Relaxed structures from a DFT study of the aqueous equilibrium [WO(OH)3(H2O)2] + HF ⇌ [WOF(OH)2(H2O)2] + H2O

They can include metastable forms and fragments. Learned potentials proposed many of the starting structures.

A dissolved species (1 F, 6 H, 5 O and 1 W atoms, doublet), relaxed in B3LYP-D4 in a continuum of water:
13
pbc="F F F"
W 0.243 0.2 0.843
F -1.576 -0.192 1.526
O 0.233 -1.814 -0.025
O 1.54 0.768 -0.522
O -1.193 0.452 -1.025
O -0.124 2.078 1.204
O 1.221 -0.287 2.175
H -1.975 -0.124 -1.059
H 0.506 2.707 0.815
H 0.608 -1.93 -0.916
H 1.887 0.082 -1.114
H -0.771 0.38 -1.896
H -0.599 -2.319 -0.006

A dissolved species (1 F, 4 H, 4 O and 1 W atoms, doublet), relaxed in B3LYP-D4 in a continuum of water:
10
pbc="F F F"
W -0.037 0.776 0.065
F 0.872 2.432 0.539
O -1.579 1.381 -0.399
O 0.162 0.295 1.945
O -0.389 -1.3 -0.259
O 1.285 0.624 -1.359
H -0.998 -1.796 0.316
H 1.28 -0.169 -1.92
H -0.465 -1.659 -1.162
H -0.131 -0.584 2.235

A dissolved species with 12 outer waters (1 F, 30 H, 17 O and 1 W atoms, doublet), relaxed in B3LYP-D4 in a continuum of water:
49
pbc="F F F"
W 1.687 -0.279 1.319
F 0.166 -0.522 2.563
O 1.518 -2.381 0.945
O 2.621 -0.035 -0.418
O -0.147 -0.38 -0.133
O 1.273 1.633 1.398
O 3.013 -0.437 2.415
H -1.001 -0.727 0.24
H 1.505 2.248 0.666
H 1.783 -2.671 0.024
H 2.816 -0.86 -0.898
H -0.018 -0.847 -0.998
H 0.633 -2.795 1.169
O -3.11 1.162 1.867
H -3.288 1.661 1.035
H -2.303 1.602 2.233
O 2.801 1.819 -2.383
H 2.041 1.583 -2.955
H 2.773 1.136 -1.663
O -3.344 2.614 -0.492
H -2.431 2.452 -0.84
H -3.939 2.25 -1.165
O -0.851 -3.333 1.654
H -1.177 -4.142 1.23
H -1.506 -2.626 1.436
O 0.18 -1.467 -2.615
H -0.589 -1.935 -2.972
H 0.235 -0.609 -3.109
O -0.79 2.06 -1.315
H -0.572 1.242 -0.81
H -0.091 2.701 -1.055
O -0.87 2.473 2.794
H -0.075 2.181 2.271
H -0.965 3.418 2.6
O 2.311 -2.742 -1.544
H 2.58 -3.579 -1.952
H 1.561 -2.389 -2.082
O 1.518 3.459 -0.679
H 1.823 4.376 -0.613
H 2.079 3.012 -1.367
O -2.474 -1.248 0.916
H -2.747 -0.376 1.33
H -3.149 -1.448 0.25
O 0.358 1.056 -3.591
H -0.16 1.499 -2.87
H -0.032 1.353 -4.427
O -0.349 -3.447 4.404
H -0.736 -4.267 4.742
H -0.562 -3.447 3.445

A dissolved species with 12 outer waters (1 F, 30 H, 17 O and 1 W atoms, doublet), relaxed in B3LYP-D4 in a continuum of water:
49
pbc="F F F"
W -0.645 0.849 1.783
F -2.545 0.525 2.364
O -0.818 -0.822 0.426
O 0.935 1.441 0.755
O -1.868 1.732 0.029
O -0.83 2.629 2.529
O 0.129 -0.054 3.045
H -2.74 1.285 -0.092
H -0.28 3.361 2.164
H -0.343 -0.72 -0.45
H 1.454 0.741 0.312
H -1.444 1.789 -0.867
H -1.703 -1.236 0.195
O -2.996 -2.121 -0.345
H -2.782 -3.013 0.04
H -2.923 -2.233 -1.306
O 0.516 -0.55 -1.863
H 1.408 -0.592 -1.446
H 0.46 -1.316 -2.454
O -2.138 -4.431 0.786
H -1.185 -4.18 0.868
H -2.151 -5.206 0.204
O 0.395 -3.345 1.044
H 0.99 -3.472 0.267
H 0.001 -2.46 0.898
O -4.251 0.336 0.26
H -3.914 0.392 1.177
H -3.982 -0.567 -0.008
O 2.341 -1.632 2.266
H 1.679 -1.012 2.638
H 1.791 -2.398 1.998
O 0.45 4.865 1.406
H -0.254 5.52 1.288
H 0.65 4.538 0.498
O 2.273 -3.421 -0.999
H 1.924 -3.466 -1.902
H 2.535 -2.483 -0.877
O -0.621 1.892 -2.364
H -0.169 1.016 -2.349
H -1.176 1.896 -3.158
O 1.182 3.495 -0.887
H 1.117 2.736 -0.242
H 0.536 3.233 -1.573
O 2.711 -0.687 -0.243
H 3.583 -0.28 -0.349
H 2.656 -0.999 0.703
O 3.699 2.884 -1.885
H 2.795 3.119 -1.564
H 3.548 2.421 -2.721
